Relaxed structures from a DFT study of interstitial H in amorphous In-Ga-Zn oxide (In:Ga:Zn = 1:3:6)

They can include metastable forms and reference structures, such as a clean host or a free molecule. Learned potentials proposed many of the starting structures, and made any amorphous part.

A periodic cell (Ga21HIn7O84Zn42, charge +1), relaxed in r2SCAN:
155
Lattice="12.4726 0 0 0 12.4726 0 0 0 12.4726" pbc="T T T"
O 0.411 1.108 0.007
O 2.66 5.867 0.115
O 7.054 8.667 0.058
Zn 1.96 2.22 0.181
O 11.893 5.819 0.18
O 5.71 11.552 0.28
Ga 9.986 6.336 0.439
Ga 2.477 9.362 0.387
Zn 9.577 12.067 0.375
Zn 12.015 8.748 0.458
O 8.178 0.972 0.605
O 11.708 10.707 0.586
Ga 8.82 9.02 0.736
O 3.455 0.931 0.924
O 11.089 2.544 1.063
In 9.057 2.891 1.263
O 7.306 3.858 1.278
O 4.687 3.718 1.486
Zn 3.029 4.815 1.612
O 8.66 7.29 1.603
Zn 6.453 7.413 1.575
O 1.557 3.411 1.708
Zn 6.96 12.355 1.653
Zn 11.996 0.928 1.762
In 12.051 4.429 1.809
O 9.958 4.937 1.763
Ga 4.353 2.019 2.119
O 1.985 9.793 2.115
Zn 2.375 11.771 2.106
O 9.201 10.102 2.169
Ga 11.024 10.531 2.329
O 10.39 12.423 2.271
O 11.603 8.749 2.357
Ga 6.132 4.415 2.544
O 5.957 1.322 2.584
O 5.249 8.6 2.702
O 0.527 6.116 2.904
O 0.949 0.39 2.966
O 6.413 6.118 3.027
Zn 8.897 6.079 3.096
O 6.813 11.147 3.109
O 3.629 5.306 3.39
Ga 5.23 10.263 3.422
O 3.811 11.426 3.384
In 1.253 2.36 3.623
Ga 11.996 7.51 3.57
O 3.412 2.09 3.746
O 11.843 3.362 3.666
Zn 2.216 8.917 3.721
Zn 4.821 7.03 3.818
Zn 8.109 9.87 3.759
H 12.354 11.715 3.891
O 8.536 1.846 3.956
Zn 2.045 6.052 4.13
O 11.636 11.053 4.087
Ga 6.694 1.883 4.172
In 9.775 0.119 4.305
O 6.014 3.621 4.276
O 10.591 6.624 4.366
Zn 4.073 3.81 4.545
O 8.499 4.81 4.453
Zn 3.999 0.359 4.637
O 3.132 7.65 4.73
Zn 11.619 4.964 4.816
O 7.843 8.334 4.811
Zn 9.503 3.243 4.85
O 0.55 8.313 4.947
O 5.513 10.14 5.335
O 8.578 11.224 5.363
O 5.832 0.886 5.47
O 0.954 5.206 5.549
Zn 9.484 7.671 5.595
Zn 12.135 9.908 5.64
O 1.279 2.318 5.736
In 7.054 5.398 5.73
O 5.619 6.914 5.758
Zn 6.747 11.644 5.838
O 10.715 0.892 5.908
Ga 6.4 8.633 6.077
O 10.669 3.912 6.218
O 3.514 4.322 6.272
O 3.301 12.3 6.4
Zn 11.778 2.392 6.474
Zn 0.787 6.938 6.511
O 10.582 9.069 6.543
Zn 1.487 0.454 6.608
Ga 1.766 3.923 6.62
Zn 3.806 7.24 6.585
O 0.423 11.248 6.773
O 8.612 6.475 6.989
Zn 4.164 10.589 6.997
Zn 9.096 10.34 7.08
Zn 4.842 0.821 7.285
O 6.525 4.367 7.412
O 4.806 8.741 7.436
Zn 10.127 5.307 7.469
O 11.668 6.58 7.548
O 7.572 9.15 7.462
Zn 11.257 12.303 7.49
Zn 4.765 3.757 7.558
O 2.318 6.795 7.69
O 5.824 11.678 7.726
O 0.108 1.281 7.853
Ga 11.217 8.248 8.127
O 4.208 2.129 8.408
O 1.398 3.894 8.409
Ga 8.085 7.635 8.372
Zn 1.092 10.607 8.452
O 10.022 11.27 8.487
O 3.045 10.168 8.811
O 0.173 8.996 9.008
O 10.242 4.623 9.234
Zn 6.327 5.109 9.202
Zn 2.679 5.37 9.171
O 9.688 8.164 9.168
Ga 4.433 8.88 9.233
Zn 1.653 7.805 9.361
In 1.154 1.957 9.489
O 6.843 6.954 9.502
O 4.396 4.522 9.619
Zn 12.142 4.742 9.585
Ga 6.061 11.68 9.553
O 1.141 12.156 9.767
O 3.537 7.502 10.016
O 7.491 0.203 10.084
Zn 9.275 11.994 10.073
Ga 4.307 2.703 10.159
O 1.021 6.034 10.156
O 5.7 9.921 10.188
Zn 2.911 11.419 10.317
O 4.511 12.456 10.323
O 7.206 3.882 10.46
Ga 9.015 4.346 10.533
O 12.254 3.047 10.591
Zn 9.763 9.219 10.663
O 2.671 2.306 10.871
O 10.693 0.277 11.236
Zn 7.541 1.785 11.232
Zn 7.235 6.904 11.403
O 9.39 2.806 11.507
O 8.879 5.88 11.531
O 5.486 2.172 11.562
In 0.214 11.745 11.592
Ga 11.185 2.064 11.668
Zn 4.122 6.88 11.785
O 8.991 10.507 11.772
Ga 1.037 6.385 11.972
Ga 4.724 0.493 12.078
O 1.172 8.259 12.097
Ga 5.672 9.829 12.084
O 2.212 11.041 12.121
Zn 6.132 4.157 12.198
O 10.278 8.167 12.259
O 5.774 6.102 12.416
O 4.169 8.826 12.431

A periodic cell (Ga21HIn7O84Zn42, charge +1), relaxed in HSE06:
155
Lattice="12.4726 0 0 0 12.4726 0 0 0 12.4726" pbc="T T T"
O 0.402 1.105 0.022
O 2.667 5.882 0.119
O 7.065 8.677 0.055
Zn 1.962 2.202 0.166
O 11.908 5.815 0.189
O 5.722 11.56 0.259
Ga 9.998 6.335 0.443
Ga 2.482 9.365 0.383
Zn 9.577 12.067 0.379
Zn 12.03 8.757 0.498
O 8.186 0.984 0.602
O 11.717 10.718 0.609
Ga 8.827 9.016 0.737
O 3.47 0.943 0.908
O 11.08 2.55 1.052
In 9.062 2.915 1.205
O 7.312 3.851 1.285
O 4.701 3.718 1.487
Zn 3.037 4.806 1.6
O 8.665 7.284 1.592
Zn 6.447 7.417 1.57
Zn 6.95 12.364 1.644
O 1.567 3.409 1.686
Zn 11.975 0.935 1.775
In 12.063 4.424 1.8
O 9.971 4.935 1.757
Ga 4.358 2.023 2.109
O 1.994 9.781 2.112
Zn 2.358 11.754 2.136
O 9.204 10.093 2.167
Ga 11.015 10.535 2.341
O 10.374 12.425 2.299
O 11.607 8.759 2.388
O 5.953 1.32 2.583
Ga 6.14 4.411 2.55
O 5.248 8.6 2.707
O 0.513 6.114 2.913
O 0.943 0.397 2.967
O 6.4 6.115 3.01
Zn 8.904 6.069 3.091
O 6.808 11.141 3.095
O 3.616 5.302 3.383
Ga 5.233 10.26 3.421
O 3.813 11.418 3.385
In 1.275 2.359 3.6
O 11.899 3.361 3.635
Ga 11.986 7.502 3.582
O 3.413 2.087 3.729
Zn 2.187 8.908 3.727
Zn 4.815 7.027 3.813
Zn 8.107 9.88 3.761
H 12.345 11.725 3.89
O 8.505 1.825 4.049
Zn 2.037 6.042 4.13
O 11.638 11.06 4.088
Ga 6.67 1.874 4.175
In 9.762 0.125 4.32
O 6.007 3.609 4.263
O 10.586 6.612 4.367
Zn 4.076 3.813 4.531
O 8.463 4.83 4.471
Zn 3.996 0.355 4.63
O 3.121 7.641 4.726
Zn 11.624 4.937 4.793
O 7.851 8.341 4.816
Zn 9.402 3.25 4.936
O 0.544 8.313 4.948
O 5.52 10.14 5.332
O 8.574 11.229 5.364
O 5.815 0.878 5.466
O 0.952 5.196 5.555
Zn 9.488 7.669 5.6
Zn 12.131 9.914 5.638
O 1.274 2.313 5.713
In 7.055 5.439 5.759
O 5.623 6.931 5.757
Zn 6.744 11.648 5.841
O 10.711 0.879 5.909
Ga 6.408 8.641 6.072
O 10.663 3.905 6.204
O 3.511 4.282 6.265
Zn 11.781 2.377 6.434
O 3.295 12.302 6.392
Zn 0.787 6.92 6.515
O 10.582 9.073 6.543
Zn 1.477 0.446 6.591
Ga 1.766 3.905 6.609
Zn 3.797 7.277 6.578
O 0.422 11.243 6.782
O 8.62 6.479 7
Zn 4.168 10.598 7
Zn 9.095 10.339 7.084
Zn 4.835 0.812 7.275
O 6.525 4.383 7.408
O 4.801 8.753 7.44
Zn 10.144 5.305 7.469
O 11.663 6.593 7.541
O 7.572 9.143 7.461
Zn 11.261 12.313 7.499
Zn 4.768 3.763 7.559
O 2.323 6.79 7.69
O 5.824 11.679 7.731
O 0.12 1.288 7.843
Ga 11.213 8.252 8.121
O 4.255 2.127 8.408
O 1.399 3.88 8.396
Ga 8.093 7.64 8.377
Zn 1.081 10.607 8.467
O 10.015 11.283 8.484
O 3.041 10.188 8.807
O 0.172 8.986 9.002
O 10.249 4.622 9.233
Zn 6.328 5.104 9.207
Zn 2.667 5.356 9.157
O 9.691 8.18 9.163
Ga 4.418 8.903 9.232
Zn 1.648 7.79 9.359
In 1.141 1.953 9.48
O 6.873 6.941 9.507
O 4.391 4.517 9.607
Zn 12.146 4.728 9.603
Ga 6.054 11.686 9.554
O 1.115 12.157 9.783
O 3.533 7.532 10.021
O 7.488 0.2 10.079
Ga 4.301 2.701 10.149
Zn 9.274 11.984 10.08
O 1.024 6.025 10.167
O 5.692 9.93 10.187
Zn 2.897 11.436 10.314
O 4.507 12.455 10.325
O 7.218 3.886 10.467
Ga 9.023 4.349 10.527
O 12.254 3.026 10.587
Zn 9.804 9.197 10.683
O 2.662 2.299 10.844
O 10.696 0.273 11.247
Zn 7.537 1.788 11.213
Zn 7.254 6.9 11.408
O 5.48 2.179 11.549
O 9.401 2.807 11.488
O 8.904 5.876 11.532
In 0.216 11.751 11.614
Ga 11.189 2.052 11.669
Zn 4.123 6.896 11.785
O 9.014 10.5 11.769
Ga 1.046 6.391 11.977
Ga 4.732 0.499 12.069
O 1.172 8.258 12.116
Ga 5.681 9.834 12.078
O 2.2 11.033 12.111
Zn 6.134 4.163 12.207
O 10.298 8.165 12.279
O 5.781 6.111 12.402
O 4.177 8.842 12.438

A periodic cell (Ga21HIn7O84Zn42, charge +1), relaxed in r2SCAN:
155
Lattice="12.4726 0 0 0 12.4726 0 0 0 12.4726" pbc="T T T"
O 2.661 5.949 0.127
O 7.113 8.691 0.064
Zn 1.957 2.196 0.17
O 11.87 5.831 0.151
O 5.717 11.564 0.214
Ga 2.468 9.396 0.333
Zn 9.623 11.956 0.368
Ga 9.968 6.282 0.489
Zn 11.997 8.801 0.499
O 8.205 0.886 0.557
O 11.606 10.75 0.584
O 3.452 0.942 0.865
Ga 8.8 8.88 0.925
O 11.075 2.569 0.991
O 7.367 3.827 1.27
O 4.723 3.748 1.435
In 9.046 2.699 1.464
O 1.592 3.454 1.638
Zn 3.057 4.838 1.574
Zn 6.458 7.354 1.608
Zn 6.959 12.319 1.604
Zn 12.028 0.965 1.666
O 8.626 7.208 1.718
In 12.069 4.434 1.77
O 9.981 4.914 1.805
Ga 4.347 2.044 2.047
O 1.963 9.802 2.063
O 9.155 10.22 2.067
Zn 2.365 11.765 2.116
O 10.427 0.034 2.21
O 11.557 8.8 2.375
Ga 11.015 10.607 2.421
O 5.924 1.293 2.499
Ga 6.178 4.399 2.519
O 5.266 8.56 2.68
O 1.035 0.504 2.778
O 0.532 6.195 2.838
O 6.479 6.069 3.108
O 6.776 11.145 3.077
Zn 8.959 5.94 3.18
O 3.65 5.33 3.36
Ga 5.229 10.224 3.401
O 3.791 11.37 3.383
O 8.536 1.869 3.634
In 1.289 2.389 3.572
O 11.922 3.396 3.612
Ga 11.993 7.55 3.572
O 3.436 2.112 3.694
Zn 2.184 8.961 3.704
Zn 4.822 7.016 3.81
Zn 8.166 10.006 3.77
Ga 6.723 1.858 4.053
Zn 2.046 6.091 4.055
O 6.04 3.591 4.231
O 11.14 10.969 4.22
In 9.851 0.171 4.283
O 10.604 6.637 4.381
Zn 4.109 3.819 4.499
Zn 4.028 0.368 4.558
O 8.589 4.686 4.587
O 3.124 7.686 4.696
Zn 11.608 4.936 4.796
O 7.906 8.454 4.819
O 0.526 8.384 4.955
Zn 9.483 3.072 5.083
O 5.511 10.139 5.314
O 5.834 0.929 5.398
O 8.514 11.361 5.364
O 0.973 5.261 5.485
Zn 9.507 7.698 5.587
Zn 12.046 10.015 5.572
O 1.238 2.307 5.703
In 7.049 5.399 5.683
O 5.648 6.948 5.72
Zn 6.699 11.69 5.824
O 10.215 1.395 5.864
Ga 6.439 8.66 6.062
O 3.509 4.304 6.215
O 10.813 3.995 6.297
O 3.319 12.312 6.335
Zn 1.514 0.468 6.539
Zn 11.739 2.343 6.549
Ga 1.745 3.943 6.528
Zn 0.78 6.957 6.491
Zn 3.813 7.289 6.54
O 10.594 9.08 6.636
O 0.448 11.258 6.796
Zn 9.114 10.332 6.899
Zn 4.21 10.595 6.94
O 8.594 6.533 6.974
Zn 4.822 0.868 7.223
O 6.496 4.431 7.396
Zn 10.084 5.327 7.442
O 4.865 8.735 7.415
Zn 4.748 3.79 7.531
O 7.598 9.222 7.468
H 9.662 0.119 7.623
O 11.709 6.534 7.613
O 2.33 6.867 7.668
O 5.788 11.714 7.686
O 0.208 1.342 7.893
Ga 11.224 8.187 8.166
Zn 1.299 10.318 8.231
O 9.911 11.817 8.172
O 1.416 4.007 8.322
Zn 11.845 12.133 8.31
O 4.218 2.155 8.387
Ga 8.082 7.685 8.366
O 3.144 10.172 8.755
O 0.189 8.955 9.003
Zn 2.68 5.411 9.111
Zn 6.291 5.193 9.169
O 9.685 8.175 9.191
Ga 4.518 8.855 9.211
O 10.127 4.759 9.256
Zn 1.675 7.787 9.403
In 1.164 2.242 9.477
O 6.806 7.047 9.497
Ga 5.997 11.713 9.515
O 4.378 4.557 9.589
Zn 12.014 4.938 9.577
O 0.882 11.876 9.629
O 7.402 0.31 9.954
O 3.569 7.524 10.014
Ga 4.342 2.738 10.135
Zn 9.153 12.057 10.118
O 1.026 6.047 10.171
O 5.737 9.939 10.164
Zn 2.8 11.42 10.228
O 4.419 12.439 10.28
O 12.151 3.186 10.524
O 7.128 4 10.463
Ga 8.95 4.368 10.569
O 2.682 2.352 10.843
Zn 9.675 9.119 10.76
O 10.709 0.326 11.066
Zn 7.542 1.764 11.271
Zn 7.223 6.933 11.393
O 5.492 2.152 11.525
O 9.312 2.793 11.47
O 8.986 10.65 11.488
Ga 11.124 2.113 11.59
O 8.854 5.912 11.573
In 0.151 11.733 11.572
Zn 4.136 6.923 11.801
Ga 4.7 0.484 12.021
Ga 1.023 6.42 11.988
O 2.164 11.058 12.035
O 1.127 8.299 12.08
Ga 5.712 9.836 12.059
Zn 6.178 4.185 12.213
O 0.39 1.159 12.311
O 10.223 8.171 12.364
O 4.176 8.875 12.405
O 5.788 6.152 12.47

A periodic cell (Ga21HIn7O84Zn42, charge +1), relaxed in HSE06:
155
Lattice="12.4726 0 0 0 12.4726 0 0 0 12.4726" pbc="T T T"
Zn 1.95 2.179 0.148
O 11.882 5.792 0.107
O 2.674 5.946 0.123
O 7.117 8.707 0.052
O 5.704 11.562 0.193
Ga 2.469 9.407 0.336
Zn 9.624 11.943 0.362
O 8.193 0.863 0.55
Ga 9.972 6.286 0.503
Zn 12.011 8.818 0.543
O 11.622 10.764 0.607
O 3.458 0.96 0.846
Ga 8.799 8.883 0.918
O 11.036 2.575 0.999
O 7.395 3.819 1.28
O 4.75 3.746 1.432
In 9.021 2.633 1.476
O 1.588 3.452 1.618
Zn 3.07 4.819 1.557
Zn 6.458 7.357 1.609
Zn 6.93 12.298 1.592
Zn 12.006 0.97 1.681
O 8.609 7.223 1.716
In 12.07 4.438 1.761
O 10.017 4.961 1.824
Ga 4.356 2.045 2.03
O 1.971 9.796 2.068
O 9.152 10.22 2.06
O 10.403 0.045 2.22
Zn 2.334 11.748 2.174
O 11.548 8.817 2.406
Ga 10.998 10.619 2.429
O 5.92 1.281 2.489
Ga 6.205 4.393 2.524
O 5.259 8.553 2.685
O 1.022 0.518 2.788
O 0.528 6.215 2.818
O 6.472 6.064 3.098
O 6.765 11.125 3.069
Zn 8.962 5.948 3.184
O 3.641 5.322 3.342
Ga 5.223 10.212 3.405
O 3.794 11.364 3.394
O 8.531 1.867 3.629
In 1.302 2.398 3.552
O 11.958 3.411 3.595
Ga 11.988 7.548 3.577
O 3.436 2.111 3.668
Zn 2.162 8.95 3.716
Zn 4.825 7.002 3.809
Zn 8.163 10.004 3.768
Ga 6.72 1.848 4.036
Zn 2.042 6.084 4.034
O 6.045 3.57 4.209
O 11.152 11.004 4.214
In 9.847 0.178 4.29
O 10.61 6.636 4.387
Zn 4.126 3.82 4.47
Zn 4.036 0.376 4.55
O 8.563 4.695 4.595
O 3.123 7.671 4.691
Zn 11.617 4.93 4.799
O 7.922 8.459 4.832
O 0.529 8.396 4.943
Zn 9.452 3.082 5.106
O 5.517 10.132 5.314
O 5.845 0.924 5.383
O 8.515 11.368 5.353
O 0.988 5.252 5.475
Zn 9.522 7.698 5.603
Zn 12.046 10.033 5.56
O 1.232 2.303 5.68
In 7.078 5.428 5.729
O 5.667 6.952 5.721
Zn 6.697 11.685 5.809
O 10.199 1.402 5.858
Ga 6.449 8.66 6.06
O 3.529 4.265 6.191
O 10.807 3.992 6.292
O 3.324 12.326 6.326
Zn 1.515 0.468 6.527
Zn 11.74 2.337 6.524
Ga 1.769 3.927 6.498
Zn 0.794 6.942 6.484
Zn 3.817 7.308 6.529
O 10.593 9.112 6.624
O 0.449 11.268 6.795
Zn 9.102 10.341 6.895
Zn 4.22 10.603 6.937
O 8.617 6.532 6.99
Zn 4.836 0.86 7.208
O 6.504 4.444 7.404
O 4.862 8.737 7.416
Zn 4.755 3.796 7.53
Zn 10.13 5.325 7.473
O 7.601 9.212 7.467
H 9.643 0.126 7.646
O 11.692 6.578 7.552
O 2.34 6.86 7.663
O 5.796 11.71 7.684
O 0.216 1.354 7.893
Ga 11.222 8.209 8.139
Zn 1.279 10.323 8.241
O 9.905 11.825 8.179
O 1.48 3.985 8.289
Zn 11.843 12.15 8.301
O 4.297 2.151 8.39
Ga 8.096 7.686 8.371
O 3.133 10.188 8.734
O 0.191 8.938 8.988
Zn 2.669 5.397 9.095
Zn 6.287 5.192 9.182
O 9.698 8.198 9.175
Ga 4.491 8.875 9.202
O 10.117 4.793 9.3
Zn 1.668 7.764 9.386
In 1.146 2.291 9.455
O 6.842 7.033 9.503
Ga 5.983 11.711 9.512
O 4.372 4.552 9.582
O 0.84 11.844 9.64
Zn 11.945 4.967 9.788
O 7.398 0.286 9.961
O 3.558 7.55 10.018
Ga 4.335 2.736 10.126
Zn 9.148 12.031 10.124
O 1.021 6.039 10.187
O 5.718 9.941 10.157
Zn 2.778 11.427 10.216
O 4.407 12.429 10.275
O 12.138 3.163 10.546
O 7.12 4.005 10.484
Ga 8.931 4.367 10.596
O 2.666 2.341 10.809
Zn 9.733 9.082 10.776
O 10.698 0.318 11.087
Zn 7.528 1.756 11.256
Zn 7.231 6.937 11.401
O 5.48 2.145 11.513
O 9.301 2.776 11.451
O 9.025 10.619 11.483
Ga 11.101 2.097 11.608
O 8.862 5.912 11.592
In 0.146 11.743 11.585
Zn 4.135 6.939 11.803
Ga 4.692 0.483 12.007
Ga 1.041 6.427 12.006
Ga 5.707 9.834 12.047
O 2.144 11.048 12.016
O 1.127 8.293 12.118
Zn 6.179 4.194 12.234
O 0.365 1.157 12.335
O 10.245 8.16 12.393
O 4.174 8.887 12.413
O 5.79 6.164 12.465

A periodic cell (Ga21HIn7O84Zn42, charge -1), relaxed in r2SCAN:
155
Lattice="12.4726 0 0 0 12.4726 0 0 0 12.4726" pbc="T T T"
O 7.088 8.656 0.047
O 11.955 5.793 0.148
O 2.693 5.937 0.14
Zn 1.885 2.024 0.159
O 5.755 11.55 0.25
Ga 10.089 6.391 0.435
Ga 2.566 9.285 0.421
Zn 9.492 12.068 0.462
O 8.117 1.024 0.595
Ga 8.872 9.038 0.645
Zn 12.151 8.968 0.567
O 3.523 0.99 0.846
O 11.861 10.928 0.892
O 11.187 2.482 1.016
In 9.149 2.863 1.249
O 7.39 3.85 1.325
Zn 12.031 0.599 1.548
O 4.75 3.745 1.472
O 1.593 3.373 1.617
Zn 3.042 4.772 1.562
O 8.702 7.289 1.591
Zn 6.558 7.408 1.607
In 12.104 4.377 1.748
O 10.029 4.938 1.738
Zn 6.949 12.38 1.662
Zn 2.326 11.641 1.911
Ga 4.35 2.049 2.081
O 1.977 9.583 2.137
O 9.132 10.14 2.086
O 10.284 0.064 2.293
O 11.549 8.741 2.388
Ga 10.94 10.547 2.476
O 5.932 1.331 2.596
Ga 6.185 4.416 2.557
O 1.077 0.429 2.719
O 5.27 8.574 2.674
O 0.511 6.102 2.926
O 6.418 6.118 3.077
Zn 8.987 6.05 3.076
O 6.773 11.169 3.109
O 3.754 11.365 3.308
O 3.612 5.295 3.358
Ga 5.209 10.248 3.361
In 1.226 2.296 3.533
O 11.898 3.377 3.633
Ga 11.996 7.517 3.58
O 3.403 2.103 3.709
Zn 8.149 9.953 3.748
Zn 4.797 7.022 3.793
Zn 2.158 8.865 3.796
O 8.475 1.819 4.097
Zn 2.035 6.011 4.128
Ga 6.647 1.879 4.193
O 6.011 3.634 4.289
O 11.089 10.893 4.253
In 9.812 0.112 4.367
O 10.596 6.622 4.384
Zn 3.918 0.328 4.527
Zn 4.063 3.805 4.519
O 8.518 4.824 4.471
Zn 11.636 4.946 4.768
O 3.136 7.601 4.757
O 7.864 8.379 4.776
Zn 9.425 3.207 4.976
O 0.526 8.329 4.99
O 5.503 10.117 5.287
O 5.699 0.891 5.445
O 8.468 11.273 5.402
O 0.954 5.21 5.579
Zn 9.479 7.69 5.576
Zn 12.024 9.958 5.59
O 1.276 2.303 5.69
In 7.065 5.452 5.721
O 5.63 6.968 5.795
Zn 6.683 11.7 5.821
O 10.622 1.004 5.992
Ga 6.455 8.655 6.036
O 10.676 3.953 6.212
O 3.523 4.294 6.261
O 3.233 12.23 6.34
Zn 1.416 0.458 6.547
Zn 11.787 2.436 6.497
Zn 0.785 6.946 6.53
Ga 1.773 3.897 6.61
Zn 3.812 7.275 6.598
O 10.523 9.052 6.586
Zn 4.202 10.582 6.793
O 0.392 11.239 6.779
O 8.626 6.546 7.037
Zn 9.058 10.385 7.058
Zn 4.719 0.818 7.243
O 6.539 4.406 7.397
Zn 10.112 5.325 7.466
O 4.694 8.848 7.453
O 7.536 9.172 7.472
Zn 11.218 12.364 7.522
Zn 4.788 3.764 7.557
O 11.681 6.573 7.588
O 2.322 6.855 7.701
O 5.729 11.689 7.695
O 0.113 1.303 7.854
Ga 11.095 8.194 8.124
O 4.201 2.135 8.398
O 1.426 3.907 8.403
Zn 1.275 10.727 8.373
O 9.939 11.35 8.447
Ga 8.134 7.729 8.456
O 0.174 8.987 8.914
O 10.273 4.664 9.231
Zn 6.349 5.154 9.198
Zn 2.717 5.4 9.166
O 9.7 8.3 9.302
Ga 4.471 8.848 9.281
O 2.811 9.837 9.254
Zn 1.852 7.894 9.4
In 1.175 1.921 9.526
O 6.868 6.992 9.524
Ga 5.987 11.697 9.519
O 4.434 4.515 9.577
Zn 12.199 4.769 9.558
O 1.268 12.191 9.714
H 12.329 9.422 9.768
O 7.414 0.212 10.05
O 3.751 7.317 9.974
O 1.07 6.111 10.135
Zn 9.156 11.876 10.104
Ga 4.305 2.719 10.155
O 5.733 9.927 10.163
O 4.434 12.407 10.322
O 12.234 3.06 10.532
O 7.249 3.948 10.453
Ga 9.064 4.389 10.547
Zn 2.823 11.354 10.569
Zn 10.391 9.496 10.759
O 2.672 2.401 10.885
O 10.485 0.332 11.24
Zn 7.597 1.782 11.208
In 12.288 11.5 11.283
Zn 7.305 6.915 11.416
O 5.534 2.173 11.501
O 9.403 2.846 11.513
O 8.966 5.928 11.536
Ga 11.207 2.031 11.622
Zn 4.228 6.818 11.796
O 9.028 10.518 11.773
Ga 4.778 0.498 12.039
Ga 1.07 6.434 11.959
O 1.2 8.303 12.06
Ga 5.727 9.826 12.061
O 0.365 0.927 12.184
Zn 6.229 4.131 12.217
O 10.418 8.221 12.321
O 4.238 8.782 12.363
O 2.339 11.05 12.399
O 5.874 6.071 12.457

A periodic cell (Ga21HIn7O84Zn42, charge -1), relaxed in HSE06:
155
Lattice="12.4726 0 0 0 12.4726 0 0 0 12.4726" pbc="T T T"
O 7.094 8.664 0.044
Zn 1.884 2.014 0.14
O 2.696 5.938 0.141
O 11.967 5.795 0.162
O 5.759 11.556 0.232
Ga 10.094 6.389 0.439
Ga 2.576 9.286 0.428
Zn 9.496 12.072 0.463
O 8.123 1.032 0.59
Ga 8.874 9.037 0.65
Zn 12.152 8.98 0.573
O 3.533 1.009 0.832
O 11.851 10.938 0.902
O 11.177 2.486 1.012
In 9.151 2.876 1.205
O 7.395 3.84 1.334
O 4.759 3.746 1.476
Zn 12.024 0.588 1.555
O 1.589 3.369 1.6
Zn 3.042 4.763 1.556
O 8.701 7.282 1.582
Zn 6.552 7.409 1.601
In 12.105 4.372 1.743
O 10.036 4.936 1.733
Zn 6.934 12.387 1.651
Zn 2.32 11.625 1.927
Ga 4.355 2.054 2.073
O 1.994 9.575 2.143
O 9.139 10.127 2.091
O 10.273 0.065 2.308
O 11.567 8.751 2.4
Ga 10.936 10.546 2.482
O 5.927 1.329 2.596
Ga 6.191 4.411 2.561
O 1.077 0.433 2.722
O 5.274 8.575 2.684
O 0.501 6.098 2.939
Zn 8.988 6.041 3.072
O 6.406 6.114 3.061
O 6.772 11.163 3.093
O 3.762 11.358 3.315
O 3.599 5.29 3.354
Ga 5.215 10.248 3.361
In 1.24 2.296 3.512
O 11.935 3.381 3.614
Ga 11.991 7.513 3.582
O 3.401 2.103 3.693
Zn 4.793 7.018 3.788
Zn 2.138 8.865 3.81
Zn 8.15 9.966 3.752
Zn 2.03 6.007 4.132
O 8.457 1.802 4.157
Ga 6.636 1.873 4.192
O 6.006 3.621 4.276
O 11.087 10.902 4.253
In 9.808 0.113 4.371
O 10.594 6.617 4.378
Zn 3.918 0.33 4.521
Zn 4.067 3.805 4.506
O 8.489 4.839 4.487
Zn 11.648 4.936 4.755
O 3.131 7.596 4.755
O 7.883 8.382 4.774
Zn 9.369 3.217 5.014
O 0.519 8.328 4.99
O 5.52 10.115 5.287
O 5.693 0.886 5.439
O 8.468 11.279 5.402
O 0.958 5.203 5.587
Zn 9.491 7.687 5.583
Zn 12.019 9.964 5.59
O 1.272 2.301 5.669
In 7.074 5.48 5.752
O 5.643 6.982 5.796
Zn 6.686 11.708 5.827
O 10.621 0.996 5.986
Ga 6.477 8.658 6.017
O 10.674 3.95 6.196
O 3.524 4.254 6.255
O 3.23 12.232 6.334
Zn 1.408 0.451 6.532
Zn 11.79 2.424 6.456
Zn 0.787 6.932 6.536
Ga 1.777 3.882 6.602
Zn 3.809 7.311 6.593
O 10.524 9.059 6.592
Zn 4.221 10.591 6.784
O 0.392 11.235 6.786
O 8.637 6.547 7.043
Zn 9.056 10.385 7.061
Zn 4.715 0.81 7.233
O 6.543 4.418 7.397
Zn 10.132 5.319 7.466
O 4.675 8.861 7.464
O 7.536 9.16 7.466
Zn 11.217 12.378 7.523
Zn 4.793 3.768 7.559
O 11.673 6.592 7.579
O 2.326 6.856 7.702
O 5.733 11.691 7.699
O 0.122 1.312 7.842
Ga 11.09 8.203 8.127
O 4.256 2.13 8.402
O 1.429 3.896 8.392
Zn 1.244 10.733 8.401
O 9.927 11.369 8.443
Ga 8.135 7.727 8.454
O 0.165 8.98 8.925
O 10.281 4.662 9.233
Zn 6.349 5.145 9.208
Zn 2.708 5.396 9.16
O 9.696 8.306 9.296
Ga 4.448 8.869 9.286
O 2.792 9.844 9.265
Zn 1.854 7.889 9.401
In 1.164 1.919 9.515
O 6.898 6.974 9.528
Ga 5.975 11.701 9.522
O 4.428 4.511 9.57
Zn 12.205 4.756 9.58
O 1.251 12.205 9.725
H 12.339 9.411 9.774
O 7.404 0.211 10.043
O 3.751 7.332 9.978
Ga 4.301 2.716 10.148
O 1.07 6.107 10.147
Zn 9.149 11.883 10.103
O 5.718 9.934 10.164
O 4.425 12.403 10.322
O 12.237 3.041 10.531
O 7.261 3.944 10.462
Ga 9.072 4.389 10.543
Zn 2.802 11.365 10.578
Zn 10.377 9.484 10.77
O 2.664 2.39 10.858
O 10.478 0.337 11.241
Zn 7.588 1.783 11.198
In 12.26 11.502 11.281
Zn 7.324 6.915 11.42
O 5.524 2.174 11.492
O 9.414 2.847 11.499
O 8.985 5.92 11.537
Ga 11.212 2.022 11.627
Zn 4.227 6.827 11.799
O 9.027 10.517 11.778
Ga 4.774 0.499 12.03
Ga 1.076 6.439 11.968
O 1.208 8.301 12.082
Ga 5.73 9.828 12.057
O 0.352 0.916 12.192
Zn 6.233 4.138 12.226
O 10.42 8.219 12.334
O 5.881 6.077 12.443
O 4.248 8.785 12.377
O 2.374 11.049 12.417
